Relaxed structures: Pm-3m SrTiO3(100) on Fm-3m PbSe(100)

5 cells of SrTiO3(100) on 4 of PbSe(100), with [02-1] along [011]; the film is strained by −0.4% and −0.4% in the plane and +0.5% along its normal. The learned potential PET-MAD placed the film on the substrate, for up to three pairs of terminations. DFT then relaxed up to 6 Å on each side of the interface, with the rest of the substrate held and the rest of the film rigid, and the same atoms of each slab alone.

The strained slab of Pm-3m SrTiO3(100) alone (75 O, 25 Sr and 25 Ti atoms), relaxed in r2SCAN+rVV10:
125
Lattice="8.6904 0 0 0 8.6904 0 0 0 30.72" pbc="T T F"
O 5.529 0.428 6.576
O 2.924 1.301 6.576
O 0.314 2.166 6.576
O 6.399 3.039 6.576
O 3.791 3.904 6.576
O 1.185 4.777 6.576
O 7.267 5.642 6.576
O 4.661 6.516 6.576
O 2.054 7.381 6.576
O 8.137 8.255 6.577
Ti 1.071 0.468 6.659
Ti 4.548 2.206 6.659
Ti 8.024 3.944 6.659
Ti 2.809 5.682 6.659
Ti 6.286 7.42 6.659
Sr 7.194 1.324 8.396
Sr 1.98 3.062 8.396
Sr 5.456 4.8 8.397
Sr 0.242 6.539 8.396
Sr 3.718 8.277 8.396
O 1.152 0.441 8.504
O 4.628 2.179 8.504
O 8.103 3.917 8.504
O 2.889 5.655 8.504
O 6.365 7.393 8.504
O 5.494 0.443 10.466
Ti 1.109 0.458 10.477
O 2.886 1.308 10.466
O 0.28 2.181 10.465
Ti 4.585 2.196 10.477
O 6.362 3.046 10.466
O 3.756 3.919 10.465
Ti 8.062 3.934 10.477
O 1.148 4.784 10.466
Ti 2.848 5.672 10.477
O 7.232 5.657 10.466
O 4.624 6.522 10.466
O 2.018 7.395 10.466
Ti 6.324 7.41 10.477
O 8.101 8.26 10.466
O 1.135 0.447 12.409
Sr 7.218 1.316 12.409
O 4.611 2.185 12.409
Sr 2.004 3.054 12.409
O 8.087 3.923 12.409
Sr 5.48 4.792 12.409
O 2.873 5.661 12.409
Sr 0.266 6.53 12.409
O 6.349 7.399 12.409
Sr 3.742 8.268 12.409
Ti 1.135 0.447 14.369
O 5.48 0.447 14.369
O 2.873 1.316 14.369
O 0.266 2.185 14.369
Ti 4.611 2.185 14.369
O 6.349 3.054 14.369
O 3.742 3.923 14.369
Ti 8.087 3.923 14.369
O 1.135 4.792 14.369
Ti 2.873 5.661 14.369
O 7.218 5.661 14.369
O 4.611 6.53 14.369
O 2.004 7.399 14.369
Ti 6.349 7.399 14.369
O 8.087 8.268 14.369
O 1.135 0.447 16.329
Sr 7.218 1.316 16.329
O 4.611 2.185 16.329
Sr 2.004 3.054 16.329
O 8.087 3.923 16.329
Sr 5.48 4.792 16.329
O 2.873 5.661 16.329
Sr 0.266 6.53 16.329
O 6.349 7.399 16.329
Sr 3.742 8.268 16.329
Ti 1.135 0.447 18.289
O 5.48 0.447 18.289
O 2.873 1.316 18.289
O 0.266 2.185 18.289
Ti 4.611 2.185 18.289
O 6.349 3.054 18.289
O 3.742 3.923 18.289
Ti 8.087 3.923 18.289
O 1.135 4.792 18.289
Ti 2.873 5.661 18.289
O 7.218 5.661 18.289
O 4.611 6.53 18.289
O 2.004 7.399 18.289
Ti 6.349 7.399 18.289
O 8.087 8.268 18.289
O 1.133 0.445 20.229
Sr 7.224 1.318 20.189
O 4.609 2.183 20.229
Sr 2.01 3.056 20.189
O 8.085 3.921 20.229
Sr 5.486 4.794 20.189
O 2.871 5.659 20.229
Sr 0.272 6.532 20.189
O 6.347 7.397 20.229
Sr 3.748 8.27 20.189
O 5.478 0.445 22.199
Ti 1.143 0.451 22.243
O 2.872 1.314 22.198
O 0.264 2.183 22.199
Ti 4.62 2.189 22.243
O 6.348 3.052 22.198
O 3.74 3.921 22.199
Ti 8.096 3.927 22.243
O 1.133 4.79 22.198
Ti 2.882 5.665 22.243
O 7.216 5.659 22.199
O 4.61 6.528 22.198
O 2.002 7.397 22.199
Ti 6.358 7.403 22.243
O 8.086 8.266 22.198
Sr 7.227 1.321 23.946
Sr 2.013 3.059 23.946
Sr 5.489 4.797 23.946
Sr 0.275 6.535 23.946
Sr 3.751 8.273 23.946
O 1.131 0.443 24.151
O 4.607 2.181 24.151
O 8.083 3.919 24.151
O 2.869 5.657 24.151
O 6.345 7.395 24.151

The interface (75 O, 32 Pb, 32 Se, 25 Sr and 25 Ti atoms), relaxed in r2SCAN+rVV10:
189
Lattice="8.6904 0 0 0 8.6904 0 0 0 56" pbc="T T F"
Pb 2.167 2.171 7.004
Pb 6.513 2.171 7.004
Se 4.343 4.338 6.983
Se 8.688 4.338 6.983
Pb 2.167 6.516 7.004
Pb 6.513 6.516 7.004
Se 4.343 8.683 6.983
Se 8.688 8.683 6.983
Pb 4.342 0 9.881
Pb 8.687 0 9.881
Se 2.168 2.169 9.888
Se 6.513 2.169 9.888
Pb 4.342 4.345 9.881
Pb 8.687 4.345 9.881
Se 2.168 6.514 9.888
Se 6.513 6.514 9.888
Se 0 0 13.09
Se 4.345 0 13.09
Pb 2.173 2.173 13.09
Pb 6.518 2.173 13.09
Se 0 4.345 13.09
Se 4.345 4.345 13.09
Pb 2.173 6.518 13.09
Pb 6.518 6.518 13.09
Pb 0 0 16.162
Pb 4.345 0 16.162
Se 2.173 2.173 16.162
Se 6.518 2.173 16.162
Pb 0 4.345 16.162
Pb 4.345 4.345 16.162
Se 2.173 6.518 16.162
Se 6.518 6.518 16.162
Se 0 0 19.235
Se 4.345 0 19.235
Pb 2.173 2.173 19.235
Pb 6.518 2.173 19.235
Se 0 4.345 19.235
Se 4.345 4.345 19.235
Pb 2.173 6.518 19.235
Pb 6.518 6.518 19.235
Pb 0 0 22.307
Pb 4.345 0 22.307
Se 2.173 2.173 22.307
Se 6.518 2.173 22.307
Pb 0 4.345 22.307
Pb 4.345 4.345 22.307
Se 2.173 6.518 22.307
Se 6.518 6.518 22.307
Se 4.347 0.003 25.339
Pb 2.212 2.115 25.45
Se 0 4.348 25.423
Se 0.007 0 25.478
Pb 6.46 2.133 25.457
Se 4.348 4.344 25.483
Pb 2.235 6.558 25.469
Pb 6.473 6.578 25.472
Pb 8.662 4.343 28.202
Pb 4.274 4.313 28.334
Pb 0.013 8.671 28.323
Se 2.161 2.167 28.41
Se 6.507 2.19 28.412
Se 2.204 6.487 28.42
Se 6.559 6.561 28.422
Pb 4.393 0.023 28.83
O 4.441 0.054 31.108
O 8.024 1.795 31.473
O 2.762 3.64 31.466
O 6.19 5.188 31.482
O 0.883 7.058 31.476
Sr 1.851 0.987 31.572
Sr 5.38 2.672 31.572
Sr 3.545 6.162 31.577
Sr 7.051 7.843 31.578
Sr 0.119 4.425 31.66
O 6.18 0.917 33.3
O 3.613 1.792 33.304
Ti 7.949 1.799 33.336
Ti 2.738 3.562 33.334
Ti 6.186 5.271 33.341
Ti 0.967 7.042 33.339
O 5.306 7.039 33.307
O 2.737 7.914 33.312
Ti 4.456 0.072 33.449
O 1.001 2.682 33.414
O 7.071 3.532 33.43
O 1.853 5.301 33.412
O 7.923 6.154 33.428
O 0.114 0.075 33.463
O 4.462 4.416 33.462
O 4.462 0.073 35.308
Sr 1.81 0.963 35.392
O 7.913 1.797 35.375
Sr 5.35 2.722 35.394
O 2.734 3.524 35.371
Sr 0.115 4.417 35.389
O 6.186 5.311 35.377
Sr 3.571 6.113 35.393
O 1.01 7.035 35.375
Sr 7.109 7.874 35.394
O 0.115 0.072 37.309
Ti 4.461 0.072 37.309
O 6.199 0.941 37.309
O 3.591 1.81 37.309
Ti 7.937 1.81 37.309
O 0.984 2.679 37.309
Ti 2.722 3.548 37.309
O 7.068 3.548 37.309
O 4.461 4.418 37.309
O 1.853 5.287 37.309
Ti 6.199 5.287 37.309
O 7.937 6.156 37.309
Ti 0.984 7.025 37.309
O 5.33 7.025 37.309
O 2.722 7.894 37.309
O 4.461 0.072 39.269
Sr 1.853 0.941 39.269
O 7.937 1.81 39.269
Sr 5.33 2.679 39.269
O 2.722 3.548 39.269
Sr 0.115 4.418 39.269
O 6.199 5.287 39.269
Sr 3.591 6.156 39.269
O 0.984 7.025 39.269
Sr 7.068 7.894 39.269
O 0.115 0.072 41.229
Ti 4.461 0.072 41.229
O 6.199 0.941 41.229
O 3.591 1.81 41.229
Ti 7.937 1.81 41.229
O 0.984 2.679 41.229
Ti 2.722 3.548 41.229
O 7.068 3.548 41.229
O 4.461 4.418 41.229
O 1.853 5.287 41.229
Ti 6.199 5.287 41.229
O 7.937 6.156 41.229
Ti 0.984 7.025 41.229
O 5.33 7.025 41.229
O 2.722 7.894 41.229
O 4.461 0.072 43.189
Sr 1.853 0.941 43.189
O 7.937 1.81 43.189
Sr 5.33 2.679 43.189
O 2.722 3.548 43.189
Sr 0.115 4.418 43.189
O 6.199 5.287 43.189
Sr 3.591 6.156 43.189
O 0.984 7.025 43.189
Sr 7.068 7.894 43.189
O 0.121 0.071 45.132
Ti 4.449 0.072 45.112
O 6.205 0.94 45.133
O 3.597 1.809 45.132
Ti 7.925 1.81 45.112
O 0.991 2.678 45.133
Ti 2.711 3.548 45.112
O 7.073 3.547 45.132
O 4.467 4.416 45.133
O 1.859 5.285 45.132
Ti 6.187 5.287 45.112
O 7.943 6.154 45.133
Ti 0.973 7.024 45.112
O 5.335 7.023 45.132
O 2.728 7.892 45.133
O 4.463 0.071 47.088
O 7.939 1.809 47.088
O 2.725 3.548 47.088
O 6.201 5.286 47.088
O 0.987 7.024 47.088
Sr 1.853 0.941 47.191
Sr 5.33 2.679 47.191
Sr 0.115 4.417 47.191
Sr 3.591 6.155 47.191
Sr 7.068 7.893 47.191
Ti 4.463 0.07 48.927
Ti 7.939 1.808 48.927
Ti 2.724 3.546 48.927
Ti 6.201 5.284 48.927
Ti 0.986 7.022 48.927
O 0.117 0.071 49.02
O 6.201 0.942 49.02
O 3.594 1.809 49.02
O 0.987 2.68 49.02
O 7.07 3.547 49.02
O 4.463 4.418 49.02
O 1.855 5.286 49.02
O 7.939 6.156 49.02
O 5.332 7.024 49.02
O 2.725 7.894 49.02

The strained slab of Pm-3m SrTiO3(100) alone (75 O, 25 Sr and 25 Ti atoms), relaxed in r2SCAN+rVV10:
125
Lattice="8.6904 0 0 0 8.6904 0 0 0 30.72" pbc="T T F"
O 4.461 0.072 6.57
O 7.937 1.81 6.57
O 2.723 3.549 6.57
O 6.199 5.287 6.57
O 0.985 7.025 6.57
Sr 1.854 0.944 6.776
Sr 5.33 2.682 6.776
Sr 0.116 4.421 6.776
Sr 3.592 6.159 6.776
Sr 7.068 7.897 6.776
O 0.116 0.073 8.524
Ti 4.461 0.075 8.481
O 6.199 0.942 8.524
O 3.592 1.811 8.524
Ti 7.937 1.813 8.481
O 0.985 2.68 8.524
O 7.068 3.549 8.524
Ti 2.723 3.551 8.481
O 4.461 4.418 8.524
O 1.854 5.287 8.524
Ti 6.199 5.289 8.481
O 7.937 6.156 8.524
Ti 0.985 7.027 8.481
O 5.33 7.025 8.524
O 2.723 7.894 8.524
O 4.461 0.073 10.488
Sr 1.856 0.944 10.533
O 7.937 1.811 10.488
Sr 5.332 2.682 10.533
O 2.723 3.549 10.488
Sr 0.118 4.42 10.533
O 6.199 5.287 10.488
Sr 3.594 6.158 10.533
O 0.985 7.026 10.488
Sr 7.07 7.896 10.533
O 0.116 0.074 12.435
Ti 4.461 0.074 12.435
O 6.199 0.943 12.435
O 3.592 1.812 12.435
Ti 7.937 1.812 12.435
O 0.985 2.681 12.435
Ti 2.723 3.55 12.435
O 7.068 3.55 12.435
O 4.461 4.419 12.435
O 1.854 5.288 12.435
Ti 6.199 5.288 12.435
O 7.937 6.157 12.435
Ti 0.985 7.026 12.435
O 5.33 7.026 12.435
O 2.723 7.895 12.435
O 4.461 0.074 14.395
Sr 1.854 0.943 14.395
O 7.937 1.812 14.395
Sr 5.33 2.681 14.395
O 2.723 3.55 14.395
Sr 0.116 4.419 14.395
O 6.199 5.288 14.395
Sr 3.592 6.157 14.395
O 0.985 7.026 14.395
Sr 7.068 7.895 14.395
O 0.116 0.074 16.355
Ti 4.461 0.074 16.355
O 6.199 0.943 16.355
O 3.592 1.812 16.355
Ti 7.937 1.812 16.355
O 0.985 2.681 16.355
Ti 2.723 3.55 16.355
O 7.068 3.55 16.355
O 4.461 4.419 16.355
O 1.854 5.288 16.355
Ti 6.199 5.288 16.355
O 7.937 6.157 16.355
Ti 0.985 7.026 16.355
O 5.33 7.026 16.355
O 2.723 7.895 16.355
O 4.461 0.074 18.315
Sr 1.854 0.943 18.315
O 7.937 1.812 18.315
Sr 5.33 2.681 18.315
O 2.723 3.55 18.315
Sr 0.116 4.419 18.315
O 6.199 5.288 18.315
Sr 3.592 6.157 18.315
O 0.985 7.026 18.315
Sr 7.068 7.895 18.315
Ti 4.45 0.074 20.238
Ti 7.926 1.812 20.238
Ti 2.712 3.55 20.238
Ti 6.188 5.288 20.238
Ti 0.974 7.026 20.238
O 0.121 0.073 20.258
O 6.205 0.941 20.259
O 3.598 1.811 20.258
O 0.991 2.679 20.259
O 7.074 3.549 20.258
O 4.467 4.417 20.259
O 1.86 5.287 20.258
O 7.944 6.155 20.259
O 5.336 7.025 20.258
O 2.729 7.893 20.259
O 4.463 0.073 22.214
O 7.94 1.811 22.214
O 2.725 3.549 22.214
O 6.202 5.287 22.214
O 0.987 7.025 22.214
Sr 1.854 0.943 22.317
Sr 5.33 2.681 22.317
Sr 0.116 4.419 22.317
Sr 3.592 6.157 22.317
Sr 7.069 7.895 22.317
O 0.118 0.073 24.146
Ti 4.463 0.072 24.052
O 6.202 0.943 24.146
O 3.594 1.811 24.146
Ti 7.939 1.81 24.052
O 0.988 2.681 24.146
Ti 2.725 3.548 24.052
O 7.071 3.549 24.146
O 4.464 4.419 24.146
O 1.856 5.287 24.146
Ti 6.201 5.286 24.052
O 7.94 6.157 24.146
Ti 0.987 7.024 24.052
O 5.332 7.025 24.146
O 2.726 7.896 24.146
